Relaxed crystal structures

LiAu2Ga (Fm-3m), relaxed in r2SCAN:
{"group": "Fm-3m", "cell": {"a": 6.283}, "sites": [["Au", "8c", 0.25, 0.25, 0.25], ["Li", "4b", 0.5, 0.5, 0.5], ["Ga", "4a", 0, 0, 0]]}

LiCu2Ga (Fm-3m), relaxed in r2SCAN:
{"group": "Fm-3m", "cell": {"a": 5.82}, "sites": [["Cu", "8c", 0.25, 0.25, 0.25], ["Li", "4b", 0.5, 0.5, 0.5], ["Ga", "4a", 0, 0, 0]]}

MgAu2Ga (Fm-3m), relaxed in r2SCAN:
{"group": "Fm-3m", "cell": {"a": 6.478}, "sites": [["Au", "8c", 0.25, 0.25, 0.25], ["Mg", "4b", 0.5, 0.5, 0.5], ["Ga", "4a", 0, 0, 0]]}

LiIr2Ga (Fm-3m), relaxed in PBE:
{"group": "Fm-3m", "cell": {"a": 5.96}, "sites": [["Ir", "8c", 0.25, 0.25, 0.25], ["Li", "4b", 0.5, 0.5, 0.5], ["Ga", "4a", 0, 0, 0]]}

Ir2BeGa (Fm-3m), relaxed in PBE:
{"group": "Fm-3m", "cell": {"a": 5.881}, "sites": [["Ir", "8c", 0.25, 0.25, 0.25], ["Be", "4b", 0.5, 0.5, 0.5], ["Ga", "4a", 0, 0, 0]]}

LiAu2Ga (P4/mmm), relaxed in r2SCAN:
{"group": "P4/mmm", "cell": {"a": 3.291, "c": 5.858}, "sites": [["Au", "2h", 0.5, 0.5, 0.2563], ["Li", "1b", 0, 0, 0.5], ["Ga", "1a", 0, 0, 0]]}

Li2GaGe (Fm-3m), relaxed in PBE:
{"group": "Fm-3m", "cell": {"a": 6.284}, "sites": [["Li", "8c", 0.25, 0.25, 0.25], ["Ge", "4b", 0.5, 0.5, 0.5], ["Ga", "4a", 0, 0, 0]]}

LiAg2Ga (Fm-3m), relaxed in r2SCAN:
{"group": "Fm-3m", "cell": {"a": 6.302}, "sites": [["Ag", "8c", 0.25, 0.25, 0.25], ["Li", "4b", 0.5, 0.5, 0.5], ["Ga", "4a", 0, 0, 0]]}

Cu2PdGa (F-43m), relaxed in PBE:
{"group": "F-43m", "cell": {"a": 6.005}, "sites": [["Cu", "4a", 0, 0, 0], ["Cu", "4c", 0.25, 0.25, 0.25], ["Pd", "4b", 0.5, 0.5, 0.5], ["Ga", "4d", 0.75, 0.75, 0.75]]}
